Relaxed structures from a DFT study of interstitial Co at the intrinsic stacking fault on (111) in Si (Fd-3m)

They can include metastable forms and reference structures, such as a clean host or a free molecule. Learned potentials proposed many of the starting structures, and made any amorphous part.

A guest at one site (CoSi192, charge +1, net moment 2 μB), relaxed in r2SCAN:
193
Lattice="11.5496 -6.6682 0 0 13.3363 0 0 0 25.1894" pbc="T T T"
Si 7.733 -0.055 0.009
Si 3.856 -0.049 0.009
Si 11.521 6.614 0.008
Si 9.625 -3.334 2.344
Si 11.548 0.005 2.343
Si 1.917 3.341 2.348
Si 5.782 3.341 2.348
Si 9.625 3.334 2.344
Si 3.85 6.664 2.342
Si 7.701 6.673 2.343
Si 1.927 9.998 2.344
Si 5.772 9.998 2.344
Si 3.849 0.024 2.357
Si 7.706 -0.008 2.359
Si 11.544 6.661 2.359
Si 7.701 -4.443 3.131
Si 11.547 -4.448 3.129
Si 5.774 -1.114 3.126
Si 9.633 -1.115 3.137
Si 3.85 2.245 3.13
Si 7.703 2.221 3.129
Si 1.922 5.563 3.13
Si 5.778 5.563 3.13
Si 9.617 5.554 3.136
Si -0.001 8.894 3.131
Si 3.85 8.886 3.129
Si 1.925 12.222 3.127
Si 7.7 -4.445 5.487
Si 1.929 -1.112 5.485
Si 5.771 -1.111 5.485
Si 9.628 -1.113 5.491
Si -0.001 2.221 5.486
Si 3.85 2.225 5.487
Si 7.7 2.221 5.486
Si 1.923 5.558 5.486
Si 5.776 5.558 5.487
Si 9.622 5.555 5.491
Si 0 8.891 5.487
Si 3.85 8.888 5.486
Si 9.624 -5.557 6.27
Si 7.699 -2.222 6.267
Si 1.926 1.111 6.267
Si 5.774 1.111 6.267
Si 9.626 1.111 6.27
Si 0.002 4.443 6.271
Si 3.85 4.448 6.268
Si 7.698 4.443 6.271
Si 1.924 7.78 6.269
Si 5.776 7.78 6.27
Si 0.001 11.114 6.267
Si 3.85 11.11 6.269
Si 9.624 -5.557 8.624
Si 7.698 -2.222 8.622
Si 1.925 1.111 8.623
Si 5.774 1.111 8.622
Si 9.625 1.111 8.624
Si 0 4.444 8.625
Si 3.849 4.446 8.623
Si 7.699 4.444 8.625
Si 1.924 7.779 8.624
Si 5.775 7.779 8.624
Si 0.001 11.114 8.623
Si 3.849 11.112 8.624
Si 5.775 -3.335 9.41
Si 9.624 -3.334 9.41
Si 0 0.001 9.409
Si 3.85 -0.001 9.41
Si 7.699 0.001 9.409
Si 1.926 3.333 9.41
Si 5.774 3.333 9.41
Si 9.625 3.334 9.41
Si 0 6.667 9.41
Si 3.85 6.668 9.41
Si 7.7 6.667 9.41
Si 1.925 10.002 9.41
Si 5.775 -3.335 11.782
Si 9.624 -3.334 11.783
Si 0.001 0.001 11.782
Si 3.85 -0.001 11.783
Si 7.699 0.001 11.782
Si 1.926 3.333 11.783
Si 5.774 3.333 11.783
Si 9.625 3.334 11.783
Si 0 6.667 11.783
Si 3.85 6.668 11.783
Si 7.7 6.667 11.783
Si 1.925 10.002 11.783
Si 9.624 -5.558 12.572
Si 7.699 -2.222 12.571
Si 1.925 1.111 12.574
Si 5.774 1.111 12.574
Si 9.625 1.11 12.572
Si 0.001 4.444 12.574
Si 3.85 4.446 12.573
Si 7.699 4.444 12.574
Si 1.924 7.779 12.572
Si 5.775 7.779 12.572
Si 0 11.114 12.571
Si 3.85 11.112 12.573
Si 9.624 -5.557 14.945
Si 7.698 -2.221 14.943
Si 1.925 1.11 14.948
Si 5.774 1.11 14.947
Si 9.625 1.111 14.945
Si 0 4.443 14.948
Si 3.85 4.448 14.945
Si 7.699 4.444 14.947
Si 1.924 7.778 14.945
Si 5.775 7.778 14.945
Si 0.001 11.115 14.943
Si 3.85 11.11 14.946
Si 5.776 -3.336 15.732
Si 9.622 -3.333 15.728
Si 0 0.001 15.733
Si 3.85 -0.004 15.731
Si 7.7 0.001 15.733
Si 1.929 3.333 15.734
Si 5.771 3.333 15.734
Si 9.628 3.335 15.728
Si 0 6.667 15.732
Si 3.85 6.67 15.733
Si 7.7 6.667 15.732
Si 1.924 10 15.732
Si 11.546 -6.667 18.088
Si 9.616 -3.332 18.08
Si 3.85 -0.024 18.087
Si 7.702 0.001 18.088
Si 1.925 3.336 18.091
Si 5.775 3.336 18.09
Si 9.632 3.336 18.081
Si -0.001 6.664 18.086
Si 3.85 6.672 18.088
Si 7.7 6.664 18.086
Si 1.922 9.995 18.087
Si 5.777 9.995 18.087
Si 11.543 -4.439 18.857
Si 5.782 -1.119 18.869
Si 9.625 -1.113 18.872
Si 3.851 2.198 18.859
Si 7.705 2.229 18.858
Si 11.548 2.216 18.874
Si 1.927 5.56 18.873
Si 5.772 5.559 18.873
Si 9.624 5.556 18.873
Si 3.85 8.894 18.875
Si 7.701 8.884 18.874
Si 1.917 12.217 18.868
Si 11.516 -4.391 21.208
Si 5.793 -1.134 21.225
Si 9.616 -1.103 21.229
Si 11.544 2.214 21.23
Si 3.844 2.27 21.208
Si 7.728 2.276 21.209
Si 1.921 5.577 21.227
Si 5.777 5.576 21.227
Si 9.631 5.564 21.229
Si 3.849 8.9 21.232
Si 7.703 8.882 21.23
Si 1.906 12.202 21.224
Si 9.631 -5.555 22.024
Si 3.85 -2.213 22.027
Si 7.712 -2.24 22.022
Si 1.815 1.087 22.004
Si 5.882 1.084 22.013
Si 9.616 1.113 22.024
Si 11.537 4.429 22.021
Si -0.001 4.478 22.03
Si 3.849 4.479 22.02
Si 7.7 4.478 22.03
Si 1.925 7.791 22.025
Si 5.772 7.79 22.025
Co 3.85 1.11 23.202
Si 9.633 -5.56 24.382
Si 7.701 -2.257 24.377
Si 11.537 -2.207 24.385
Si 1.817 1.138 24.394
Si 5.884 1.135 24.402
Si 9.618 1.108 24.382
Si 3.85 4.435 24.379
Si 7.712 4.461 24.385
Si 1.927 7.767 24.381
Si 5.774 7.767 24.381
Si 0 11.08 24.376
Si 3.851 11.079 24.386
Si 9.633 -3.343 25.177
Si 11.546 0.008 25.176
Si 9.618 3.325 25.177
Si 1.906 3.356 25.181
Si 5.794 3.356 25.182
Si 3.851 6.658 25.175
Si 7.706 6.675 25.176
Si 1.922 9.982 25.179
Si 5.779 9.981 25.179

A guest at one site (CoSi192, charge +1, net moment 2 μB), relaxed in r2SCAN:
193
Lattice="11.5496 -6.6682 0 0 13.3363 0 0 0 25.1894" pbc="T T T"
Si 11.548 -6.669 2.339
Si 9.623 -3.334 2.337
Si 3.849 0 2.339
Si 7.699 0 2.339
Si 11.548 0 2.337
Si 1.924 3.334 2.339
Si 5.774 3.334 2.339
Si 9.624 3.334 2.337
Si 3.849 6.668 2.338
Si 7.699 6.668 2.337
Si 1.924 10.001 2.337
Si 5.774 10.001 2.337
Si 7.699 -4.446 3.122
Si 11.548 -4.446 3.121
Si 5.774 -1.112 3.121
Si 9.624 -1.112 3.121
Si 3.849 2.223 3.122
Si 7.699 2.223 3.121
Si 1.924 5.557 3.121
Si 5.774 5.557 3.121
Si 9.624 5.557 3.121
Si -0.001 8.891 3.122
Si 3.849 8.891 3.121
Si 1.924 12.224 3.121
Si 7.699 -4.446 5.481
Si 11.548 -4.446 5.478
Si 1.924 -1.112 5.478
Si 5.774 -1.112 5.478
Si 9.623 -1.111 5.478
Si 3.849 2.222 5.479
Si 7.699 2.223 5.478
Si 1.924 5.557 5.478
Si 5.774 5.557 5.478
Si 9.624 5.557 5.478
Si -0.001 8.891 5.481
Si 3.849 8.89 5.478
Si 9.625 -5.557 6.262
Si 3.849 -2.223 6.26
Si 7.699 -2.222 6.262
Si 11.548 -2.223 6.26
Si 1.924 1.111 6.26
Si 5.774 1.111 6.26
Si 9.623 1.111 6.262
Si 3.849 4.446 6.26
Si 7.699 4.445 6.26
Si 1.925 7.779 6.262
Si 5.773 7.779 6.262
Si -0.001 11.114 6.262
Si 9.625 -5.557 8.618
Si 7.698 -2.222 8.618
Si 11.547 -2.222 8.615
Si 1.923 1.111 8.616
Si 5.774 1.111 8.616
Si 9.622 1.111 8.618
Si 3.849 4.445 8.616
Si 7.7 4.446 8.615
Si 1.925 7.778 8.618
Si 5.773 7.778 8.618
Si 0 11.115 8.618
Si 3.849 11.111 8.615
Si 9.623 -3.334 9.403
Si 0.001 0.001 9.409
Si 3.849 -0.001 9.4
Si 7.696 0.001 9.409
Si 11.548 0 9.403
Si 1.923 3.334 9.4
Si 5.775 3.334 9.4
Si 9.625 3.334 9.403
Si 3.849 6.665 9.409
Si 7.7 6.669 9.403
Si 1.924 10.001 9.403
Si 5.774 10.001 9.403
Si 9.62 -3.335 11.776
Si 0.001 0.001 11.786
Si 3.849 -0.002 11.773
Si 7.697 0.001 11.786
Si 11.547 0.003 11.776
Si 1.922 3.335 11.773
Si 5.776 3.335 11.774
Si 9.628 3.333 11.776
Si 3.849 6.665 11.786
Si 7.7 6.671 11.776
Si 1.922 9.999 11.776
Si 5.776 9.999 11.776
Si 9.625 -5.556 12.573
Si 7.697 -2.223 12.573
Si 11.545 -2.221 12.559
Si 1.934 1.117 12.568
Si 5.764 1.117 12.567
Si 9.623 1.113 12.573
Si 3.849 4.434 12.567
Si 7.702 4.447 12.56
Si 1.923 7.777 12.573
Si 5.775 7.777 12.573
Si 0.001 11.113 12.573
Si 3.849 11.109 12.559
Si 9.628 -5.554 14.945
Si 7.694 -2.221 14.945
Si 11.509 -2.2 14.929
Si 1.916 1.106 14.942
Si 5.782 1.106 14.942
Si 9.62 1.114 14.945
Si 3.849 4.455 14.942
Si 7.738 4.468 14.93
Si 1.924 7.774 14.945
Si 5.775 7.774 14.945
Si 0.004 11.115 14.945
Si 3.849 11.068 14.929
Si 9.613 -3.336 15.746
Si 3.849 -0.054 15.722
Si 11.546 0.01 15.746
Si 9.635 3.332 15.746
Si 1.878 3.361 15.722
Si 5.82 3.361 15.722
Si 7.703 6.678 15.746
Si 1.917 9.994 15.746
Si 5.781 9.994 15.746
Si 7.703 -0.002 15.752
Si 3.849 6.673 15.752
Si 11.545 6.666 15.752
Co 3.849 2.222 16.527
Si 5.774 -3.333 18.099
Si 9.625 -3.335 18.099
Si 3.849 -0.01 18.102
Si 7.709 -0.006 18.101
Si 1.915 3.339 18.102
Si 5.782 3.338 18.102
Si 9.622 3.333 18.099
Si 0.001 6.667 18.099
Si 3.849 6.68 18.101
Si 7.697 6.667 18.099
Si 11.538 6.662 18.101
Si 1.924 10.004 18.099
Si 11.545 -4.458 18.884
Si 7.699 -4.446 18.888
Si 5.786 -1.109 18.884
Si 9.632 -1.116 18.891
Si 3.849 2.222 18.939
Si 7.702 2.21 18.884
Si 1.933 5.566 18.884
Si 5.765 5.566 18.884
Si 9.616 5.552 18.89
Si -0.001 8.891 18.888
Si 3.849 8.899 18.89
Si 1.912 12.228 18.884
Si 7.699 -4.446 21.244
Si 11.548 -4.443 21.242
Si 5.772 -1.113 21.242
Si 9.623 -1.111 21.246
Si 7.699 2.225 21.242
Si 1.922 5.556 21.242
Si 5.776 5.556 21.242
Si 9.624 5.557 21.246
Si -0.001 8.891 21.244
Si 3.849 8.89 21.246
Si 1.926 12.223 21.242
Si 3.849 2.222 21.291
Si 9.623 -5.557 22.028
Si 7.699 -2.223 22.028
Si 11.548 -2.222 22.03
Si 1.914 1.105 22.035
Si 5.784 1.105 22.035
Si 9.624 1.112 22.028
Si 7.7 4.446 22.03
Si 3.849 4.457 22.035
Si 1.924 7.78 22.028
Si 5.774 7.779 22.028
Si -0.001 11.113 22.028
Si 3.849 11.113 22.03
Si 9.624 -5.556 24.385
Si 3.849 -2.223 24.387
Si 7.698 -2.223 24.385
Si 11.548 -2.223 24.387
Si 1.923 1.111 24.392
Si 5.774 1.111 24.392
Si 9.623 1.112 24.385
Si 3.849 4.446 24.392
Si 7.699 4.445 24.387
Si 1.924 7.778 24.385
Si 5.774 7.778 24.385
Si 0 11.113 24.385
Si 9.623 -3.334 25.169
Si 3.849 -0.001 25.172
Si 7.7 -0.001 25.171
Si 11.548 0 25.169
Si 1.923 3.335 25.172
Si 5.775 3.335 25.172
Si 9.624 3.334 25.169
Si 3.849 6.67 25.171
Si 7.699 6.668 25.169
Si 11.547 6.667 25.171
Si 1.924 10.001 25.169
Si 5.774 10.001 25.169

A guest at one site (CoSi192, charge +1, net moment 2 μB), relaxed in r2SCAN:
193
Lattice="11.5496 -6.6682 0 0 13.3363 0 0 0 25.1894" pbc="T T T"
Si 11.548 -6.667 2.331
Si 5.772 -3.333 2.333
Si 9.622 -3.333 2.332
Si 3.848 0.001 2.333
Si 7.697 0.001 2.331
Si 11.547 0.001 2.332
Si 1.923 3.335 2.333
Si 5.773 3.335 2.333
Si 9.622 3.335 2.333
Si 3.848 6.668 2.331
Si 7.698 6.67 2.332
Si 1.923 10.003 2.332
Si 7.698 -4.444 3.114
Si 11.547 -4.445 3.114
Si 1.923 -1.11 3.115
Si 5.773 -1.109 3.116
Si 9.621 -1.109 3.112
Si 3.848 2.224 3.114
Si 7.697 2.223 3.116
Si 11.547 2.224 3.114
Si 1.923 5.559 3.113
Si 5.773 5.558 3.114
Si 9.624 5.559 3.113
Si 3.848 8.891 3.113
Si 7.696 -4.442 5.47
Si 11.544 -4.444 5.47
Si 1.922 -1.111 5.471
Si 5.772 -1.109 5.473
Si 9.618 -1.107 5.468
Si 3.846 2.225 5.47
Si 7.697 2.224 5.472
Si 11.545 2.226 5.47
Si 1.92 5.561 5.469
Si 5.774 5.56 5.47
Si 9.625 5.561 5.469
Si 3.847 8.889 5.469
Si 11.543 -2.219 6.245
Si 3.846 4.449 6.247
Si 7.701 4.448 6.247
Si 3.848 11.112 6.248
Si 9.619 -5.553 6.254
Si 7.696 -2.22 6.255
Si 1.921 1.114 6.25
Si 5.77 1.115 6.257
Si 9.622 1.114 6.255
Si 11.547 4.447 6.254
Si 1.919 7.784 6.253
Si 5.773 7.782 6.254
Si 9.616 -5.551 8.609
Si 7.694 -2.223 8.611
Si 11.528 -2.21 8.597
Si 1.918 1.115 8.605
Si 5.77 1.115 8.614
Si 9.623 1.117 8.611
Si 11.547 4.445 8.61
Si 3.844 4.452 8.6
Si 7.709 4.456 8.6
Si 1.916 7.785 8.608
Si 5.775 7.783 8.609
Si 3.845 11.101 8.601
Si 11.542 -6.664 9.386
Si 5.771 -3.333 9.405
Si 9.618 -3.33 9.403
Si 3.84 -0.01 9.38
Si 7.696 0.003 9.39
Si 11.544 0.004 9.403
Si 1.907 3.348 9.37
Si 9.622 3.337 9.404
Si 5.778 3.351 9.379
Si 3.844 6.675 9.383
Si 7.696 6.67 9.405
Si 1.921 10.005 9.406
Si 3.814 -0.097 11.746
Si 1.899 3.366 11.736
Si 5.817 3.42 11.746
Si 3.826 6.717 11.748
Si 9.622 -3.329 11.776
Si 7.701 0.006 11.758
Si 11.546 -0.009 11.776
Si 9.647 3.326 11.777
Si 7.69 6.654 11.778
Si 11.504 6.676 11.752
Si 1.925 10.013 11.779
Si 5.794 9.988 11.778
Co 3.849 2.223 12.18
Si 7.702 -2.214 12.584
Si 11.547 -2.229 12.602
Si 1.882 1.026 12.615
Si 5.799 1.079 12.624
Si 9.626 1.106 12.584
Si 7.744 4.438 12.608
Si 3.885 4.542 12.614
Si 1.904 7.793 12.582
Si 5.774 7.768 12.581
Si 9.601 7.787 12.583
Si 0.009 11.128 12.582
Si 3.873 11.064 12.612
Si 7.704 -2.227 14.957
Si 1.921 1.094 14.981
Si 5.792 1.097 14.99
Si 9.63 1.107 14.957
Si 0.003 4.442 14.97
Si 7.706 4.441 14.974
Si 3.858 4.455 14.98
Si 1.927 7.778 14.955
Si 5.778 7.776 14.955
Si 9.626 7.776 14.956
Si 0.003 11.111 14.955
Si 3.855 11.106 14.977
Si 9.625 -3.34 15.75
Si 1.928 3.33 15.746
Si 0.005 6.668 15.749
Si 5.783 -3.34 15.752
Si 3.854 -0.006 15.76
Si 7.72 -0.013 15.764
Si 5.78 3.331 15.755
Si 9.632 3.328 15.751
Si 3.853 6.68 15.76
Si 7.701 6.668 15.75
Si 11.539 6.657 15.76
Si 1.923 9.998 15.751
Si 9.626 -3.337 18.105
Si 3.852 -0.004 18.113
Si 7.705 -0.004 18.116
Si 1.929 3.33 18.103
Si 5.777 3.331 18.11
Si 9.629 3.33 18.106
Si 0.002 6.666 18.105
Si 3.851 6.67 18.112
Si 7.701 6.666 18.106
Si 11.547 6.665 18.113
Si 1.926 10 18.106
Si 5.78 9.998 18.107
Si 7.703 -4.449 18.891
Si 5.778 -1.116 18.891
Si 9.63 -1.116 18.892
Si 0.002 2.222 18.888
Si 3.852 2.22 18.89
Si 7.704 2.221 18.89
Si 1.926 5.554 18.887
Si 5.776 5.556 18.889
Si 9.623 5.552 18.891
Si 0.003 8.887 18.891
Si 3.852 8.893 18.891
Si 1.925 12.222 18.89
Si 7.701 -4.447 21.246
Si 5.776 -1.114 21.247
Si 9.627 -1.114 21.248
Si 0.001 2.222 21.245
Si 3.85 2.221 21.246
Si 7.701 2.222 21.246
Si 1.926 5.555 21.244
Si 5.775 5.556 21.246
Si 9.624 5.555 21.247
Si 0.001 8.889 21.246
Si 3.851 8.891 21.247
Si 1.925 12.223 21.246
Si 9.626 -5.558 22.027
Si 3.85 -2.223 22.029
Si 7.701 -2.224 22.028
Si 1.925 1.11 22.027
Si 5.776 1.11 22.027
Si 9.626 1.11 22.028
Si 0.002 4.444 22.029
Si 3.851 4.444 22.028
Si 7.7 4.444 22.029
Si 1.926 7.778 22.027
Si 5.776 7.779 22.028
Si 0 11.112 22.028
Si 9.625 -5.557 24.383
Si 3.849 -2.223 24.385
Si 7.699 -2.223 24.384
Si 1.924 1.111 24.384
Si 5.774 1.111 24.383
Si 9.624 1.111 24.384
Si 0 4.445 24.385
Si 3.849 4.445 24.384
Si 7.699 4.445 24.385
Si 1.924 7.779 24.383
Si 5.774 7.78 24.384
Si -0.001 11.113 24.384
Si 5.774 -3.334 25.166
Si 9.624 -3.334 25.166
Si 0 0 25.165
Si 3.849 0 25.166
Si 7.699 0 25.165
Si 1.925 3.334 25.166
Si 5.774 3.334 25.166
Si 9.623 3.334 25.166
Si -0.001 6.668 25.166
Si 3.85 6.668 25.165
Si 7.699 6.669 25.165
Si 1.924 10.002 25.166

A guest at one site (CoSi192, charge +1, net moment 2 μB), relaxed in r2SCAN:
193
Lattice="11.5496 -6.6682 0 0 13.3363 0 0 0 25.1894" pbc="T T T"
Si 5.774 -3.334 2.338
Si 9.624 -3.334 2.338
Si -0.001 0 2.337
Si 3.849 0.001 2.337
Si 7.699 0 2.337
Si 1.924 3.334 2.338
Si 5.773 3.333 2.337
Si 9.623 3.334 2.338
Si -0.001 6.668 2.338
Si 3.849 6.667 2.337
Si 7.698 6.668 2.338
Si 1.924 10.003 2.338
Si 7.699 -4.446 3.119
Si 1.925 -1.111 3.12
Si 5.774 -1.111 3.119
Si 9.624 -1.112 3.119
Si -0.001 2.223 3.12
Si 3.849 2.223 3.12
Si 7.699 2.222 3.119
Si 1.924 5.557 3.12
Si 5.774 5.556 3.12
Si 9.624 5.557 3.119
Si -0.001 8.891 3.119
Si 3.849 8.891 3.119
Si 1.925 -1.112 5.476
Si 5.775 -1.113 5.475
Si 9.625 -1.113 5.476
Si 0 2.222 5.476
Si 3.85 2.222 5.476
Si 7.7 2.222 5.475
Si 1.925 5.555 5.476
Si 5.775 5.555 5.476
Si 9.625 5.556 5.475
Si 0 8.89 5.473
Si 3.85 8.889 5.475
Si 7.7 8.889 5.473
Si 9.624 -5.558 6.256
Si 3.85 -2.224 6.257
Si 7.7 -2.225 6.255
Si 1.925 1.111 6.257
Si 5.775 1.11 6.256
Si 9.626 1.11 6.255
Si 0.001 4.444 6.26
Si 3.85 4.444 6.258
Si 7.7 4.444 6.258
Si 1.925 7.779 6.256
Si 5.775 7.778 6.255
Si 0 11.112 6.255
Si 7.702 -2.227 8.608
Si 1.924 1.109 8.612
Si 5.777 1.109 8.61
Si 9.628 1.109 8.609
Si 0.001 4.443 8.616
Si 3.85 4.444 8.613
Si 7.703 4.443 8.613
Si 1.924 7.779 8.61
Si 5.777 7.778 8.609
Si 9.623 7.778 8.61
Si 0.001 11.11 8.609
Si 3.852 11.109 8.613
Si 5.779 -3.337 9.398
Si 9.625 -3.337 9.4
Si 3.851 -0.003 9.393
Si 7.704 -0.004 9.39
Si 1.927 3.331 9.404
Si 5.776 3.332 9.396
Si 9.628 3.33 9.399
Si 0.001 6.667 9.4
Si 3.85 6.67 9.393
Si 7.7 6.667 9.399
Si 11.547 6.665 9.393
Si 1.924 10 9.399
Si 9.624 -3.341 11.774
Si 3.854 -0.007 11.765
Si 7.719 -0.013 11.761
Si 1.928 3.331 11.779
Si 5.78 3.331 11.769
Si 9.632 3.328 11.772
Si 0.005 6.669 11.774
Si 3.853 6.68 11.764
Si 7.701 6.67 11.773
Si 11.539 6.657 11.764
Si 1.922 9.998 11.772
Si 5.783 9.996 11.771
Si 1.92 1.094 12.548
Si 5.792 1.097 12.539
Si 7.707 4.442 12.55
Si 3.858 4.455 12.549
Si 3.854 11.105 12.547
Si 7.704 -2.226 12.571
Si 9.629 1.107 12.57
Si 0 4.443 12.554
Si 1.927 7.778 12.573
Si 5.777 7.776 12.573
Si 9.626 7.776 12.572
Si 0.002 11.111 12.572
Si 7.7 -2.214 14.944
Si 11.541 -2.225 14.92
Si 1.88 1.026 14.914
Si 5.798 1.08 14.904
Si 9.624 1.108 14.943
Si 7.745 4.442 14.914
Si 3.885 4.544 14.914
Si 1.904 7.794 14.946
Si 5.773 7.77 14.947
Si 9.601 7.787 14.945
Si 0.007 11.127 14.946
Si 3.87 11.062 14.91
Co 3.848 2.223 15.35
Si 9.621 -3.33 15.746
Si 11.545 -0.007 15.746
Si 9.645 3.327 15.745
Si 7.689 6.656 15.745
Si 1.923 10.013 15.744
Si 5.792 9.99 15.745
Si 3.81 -0.102 15.773
Si 7.702 0.005 15.767
Si 1.894 3.37 15.78
Si 5.82 3.424 15.773
Si 3.826 6.719 15.778
Si 11.503 6.674 15.774
Si 11.545 -6.663 18.124
Si 9.618 -3.328 18.101
Si 3.841 -0.015 18.126
Si 7.692 0.006 18.119
Si 11.542 0.002 18.101
Si 1.91 3.346 18.132
Si 9.626 3.338 18.1
Si 5.782 3.351 18.126
Si 3.844 6.672 18.126
Si 7.699 6.669 18.101
Si 1.923 10.003 18.1
Si 5.773 10 18.1
Si 7.697 -4.444 18.887
Si 11.534 -4.441 18.902
Si 5.774 -1.117 18.898
Si 9.621 -1.109 18.892
Si 3.846 2.225 18.883
Si 7.705 2.228 18.896
Si 11.548 2.225 18.887
Si 1.914 5.571 18.905
Si 5.776 5.572 18.906
Si 9.618 5.557 18.895
Si 3.847 8.899 18.895
Si 1.914 12.219 18.905
Si 7.698 -4.445 21.245
Si 9.62 -1.109 21.249
Si 3.849 2.223 21.246
Si 11.548 2.224 21.245
Si 11.544 -4.442 21.256
Si 5.772 -1.113 21.253
Si 7.699 2.227 21.252
Si 1.919 5.561 21.258
Si 5.772 5.563 21.259
Si 9.621 5.558 21.251
Si 3.847 8.895 21.252
Si 1.918 12.224 21.258
Si 3.847 -2.22 22.037
Si 7.698 -2.223 22.033
Si 11.544 -2.219 22.037
Si 1.922 1.114 22.031
Si 5.774 1.112 22.03
Si 9.624 1.113 22.032
Si 3.847 4.447 22.031
Si 7.697 4.448 22.036
Si 11.544 4.444 22.035
Si 1.922 7.785 22.035
Si 5.773 7.786 22.036
Si 9.62 7.78 22.034
Si 9.622 -5.556 24.39
Si 3.848 -2.221 24.391
Si 7.698 -2.223 24.389
Si 11.547 -2.221 24.391
Si 1.924 1.113 24.388
Si 5.773 1.112 24.387
Si 9.623 1.112 24.388
Si 3.848 4.445 24.388
Si 7.698 4.446 24.391
Si 11.546 4.445 24.391
Si 1.923 7.782 24.391
Si 5.773 7.782 24.391
Si 11.548 -6.667 25.17
Si 5.773 -3.332 25.173
Si 9.623 -3.334 25.172
Si 3.848 0.002 25.171
Si 7.698 0.001 25.169
Si 11.548 0.002 25.172
Si 1.923 3.335 25.171
Si 5.773 3.334 25.171
Si 9.622 3.334 25.173
Si 3.848 6.669 25.17
Si 7.698 6.669 25.172
Si 1.923 10.004 25.173
